Relaxed surfaces of Cu3VTe4 (P-43m)

Miller indices refer to the conventional cell with roughly a = 5.8 Å. A slab's termination, or an adsorbate's site, needn't be the most stable one. Unless it was free, the lattice is the bulk crystal's, which may come from another functional.

A (100) slab (18 Cu, 24 Te and 6 V atoms), relaxed in r2SCAN+rVV10:
48
Lattice="8.267 0 0 0 8.267 0 0 0 32.097" pbc="T T F"
Cu 4.134 0 7.64
Te 1.967 0 8.747
Te 6.3 0 8.747
Te 1.999 4.134 8.655
Te 6.269 4.134 8.655
V 4.134 0 10.234
Cu 2.071 2.113 10.191
Cu 6.196 2.113 10.191
V 0 4.134 10.187
Cu 2.071 6.154 10.191
Cu 6.196 6.154 10.191
Te 0 2.031 11.683
Te 4.134 2.097 11.68
Te 0 6.236 11.683
Te 4.134 6.17 11.68
Cu 4.134 0 13.124
Cu 0 4.134 13.117
Te 2.038 0 14.568
Te 6.229 0 14.568
Te 2.091 4.134 14.567
Te 6.176 4.134 14.567
V 4.134 0 16.048
Cu 2.067 2.067 16.049
Cu 6.2 2.067 16.049
V 0 4.134 16.049
Cu 2.067 6.2 16.049
Cu 6.2 6.2 16.049
Te 0 2.038 17.53
Te 4.134 2.091 17.53
Te 0 6.229 17.53
Te 4.134 6.176 17.53
Cu 4.134 0 18.98
Cu 0 4.134 18.973
Te 2.031 0 20.414
Te 6.236 0 20.414
Te 2.097 4.134 20.417
Te 6.17 4.134 20.417
V 4.134 0 21.91
Cu 2.113 2.071 21.906
Cu 6.154 2.071 21.906
V 0 4.134 21.863
Cu 2.113 6.196 21.906
Cu 6.154 6.196 21.906
Te 0 1.967 23.35
Te 4.134 1.999 23.442
Te 0 6.3 23.35
Te 4.134 6.269 23.442
Cu 0 4.134 24.457

A (100) slab (9 Cu, 12 Te and 3 V atoms), relaxed in r2SCAN+rVV10 with the first 11 atoms held:
24
Lattice="5.8457 0 0 0 5.8457 0 0 0 30.655" pbc="T T F"
Te 4.404 1.442 11.684
Te 1.442 4.404 11.684
Cu 2.923 2.923 13.126
Te 1.442 1.442 14.568
Te 4.404 4.404 14.568
Cu 2.923 0 16.049
Cu 0 2.923 16.049
V 2.923 2.923 16.049
Te 4.404 1.442 17.529
Te 1.442 4.404 17.529
Cu 2.923 2.923 18.971
Cu 2.923 2.923 7.623
Te 1.383 1.383 8.695
Te 4.463 4.463 8.695
Cu 2.923 0 10.187
Cu 0 2.923 10.187
V 2.923 2.923 10.222
Te 1.427 1.427 20.387
Te 4.419 4.419 20.387
Cu 2.923 0 21.897
Cu 0 2.923 21.897
V 2.923 2.923 21.85
Te 4.32 1.525 23.39
Te 1.525 4.32 23.39

A (111) slab (12 Cu, 16 Te and 4 V atoms), relaxed in r2SCAN+rVV10 with the first 16 atoms held:
32
Lattice="8.267 0 0 4.1335 7.1595 0 0 0 26.3725" pbc="T T F"
V 8.267 4.773 10.655
Te 4.134 2.386 11.465
Te 8.267 2.355 11.51
Te 6.173 5.982 11.51
Te 10.361 5.982 11.51
Cu 4.134 0 12.343
Cu 2.067 3.58 12.343
Cu 6.2 3.58 12.343
V 4.134 2.386 14.03
Te 0 0 14.84
Te 6.228 3.596 14.885
Te 10.306 3.596 14.885
Te 8.267 7.128 14.885
Cu 2.067 1.193 15.718
Cu 6.2 1.193 15.718
Cu 4.134 4.773 15.718
V 0 0 7.437
Te 2.083 1.203 8.036
Te 6.184 1.203 8.036
Te 4.134 4.754 8.036
Te 8.267 4.773 8.095
Cu 8.267 2.38 8.965
Cu 6.194 5.97 8.965
Cu 10.34 5.97 8.965
V 0 0 17.418
Te 2.114 1.221 18.265
Te 6.153 1.221 18.265
Te 4.134 4.718 18.265
Cu 8.267 2.477 18.65
Cu 6.279 5.921 18.65
Cu 10.255 5.921 18.65
Te 8.267 4.773 19.559

A (211) slab (15 Cu, 20 Te and 5 V atoms), relaxed in r2SCAN+rVV10 with the first 16 atoms held:
40
Lattice="8.267 0 0 0 10.125 0 0 0 25.3466" pbc="T T F"
Cu 2.067 6.75 10.891
Cu 6.2 6.75 10.891
Te 2.094 9.292 10.907
Te 6.173 9.292 10.907
Cu 0 0 12.085
Te 0 2.542 12.053
Te 4.134 2.498 12.085
V 4.134 5.063 12.085
Cu 2.067 3.375 13.278
Cu 6.2 3.375 13.278
Te 2.039 5.917 13.294
Te 6.228 5.917 13.294
Te 4.134 9.292 14.439
V 0 1.688 14.471
Cu 4.134 6.75 14.471
Te 0 9.248 14.471
Te 0 9.338 7.234
Te 4.134 9.261 7.198
V 4.134 1.603 7.498
Cu 0 6.93 7.608
Te 2.039 2.569 8.414
Te 6.228 2.569 8.414
Cu 2.081 10.114 8.494
Cu 6.186 10.114 8.494
Cu 4.134 3.366 9.69
Te 4.134 5.916 9.661
V 0 8.449 9.713
Te 0 5.804 9.764
Te 2.096 2.543 15.683
Te 6.171 2.543 15.683
Cu 2.061 10.103 15.7
Cu 6.206 10.103 15.7
Cu 0 3.595 16.488
Te 4.134 5.837 16.857
V 4.134 8.432 16.865
Cu 1.97 6.895 17.584
Cu 6.297 6.895 17.584
Te 0 5.486 18.064
Te 2.135 9.314 18.114
Te 6.132 9.314 18.114

A (311) slab (18 Cu, 24 Te and 6 V atoms), relaxed in r2SCAN+rVV10 with the first 20 atoms held:
48
Lattice="8.267 0 0 4.1335 13.7093 0 0 0 25.1819" pbc="T T F"
Te 4.134 5.002 10.805
Te 8.267 4.952 10.828
Te 6.228 11.848 10.852
Te 10.306 11.848 10.852
V 8.267 7.478 11.275
Cu 2.067 5.608 12.156
Cu 6.2 5.608 12.156
Cu 4.134 12.463 12.156
Te 4.134 1.213 12.591
Te 8.267 1.263 12.568
Te 6.173 8.109 12.614
Te 10.361 8.109 12.614
V 4.134 3.739 13.037
Cu 2.067 1.869 13.919
Cu 6.2 1.869 13.919
Cu 8.267 8.724 13.919
Te 8.267 11.233 14.33
Te 2.039 4.37 14.377
Te 6.228 4.37 14.377
Te 4.134 11.184 14.353
Te 8.267 12.493 7.222
Te 4.134 12.333 7.263
V 4.134 1.152 7.904
Cu 6.165 13.076 8.603
Cu 10.369 13.076 8.603
Cu 8.267 6.425 8.89
Te 2.044 1.908 8.998
Te 6.223 1.908 8.998
Te 4.134 8.743 8.964
Te 8.267 8.85 9.027
V 4.134 11.207 9.501
Cu 4.134 2.488 10.379
Cu 6.15 9.335 10.389
Cu 10.385 9.335 10.389
V 4.134 13.688 14.782
Cu 4.134 5.264 15.365
Cu 6.195 11.783 15.723
Cu 10.339 11.783 15.723
Te 2.165 0.601 16.133
Te 6.102 0.601 16.133
Te 8.267 7.387 16.094
V 8.267 9.937 16.568
Cu 6.099 8.281 16.997
Cu 10.435 8.281 16.997
Cu 8.267 1.119 17.118
Te 4.134 6.802 17.288
Te 6.257 10.567 17.95
Te 10.277 10.567 17.95
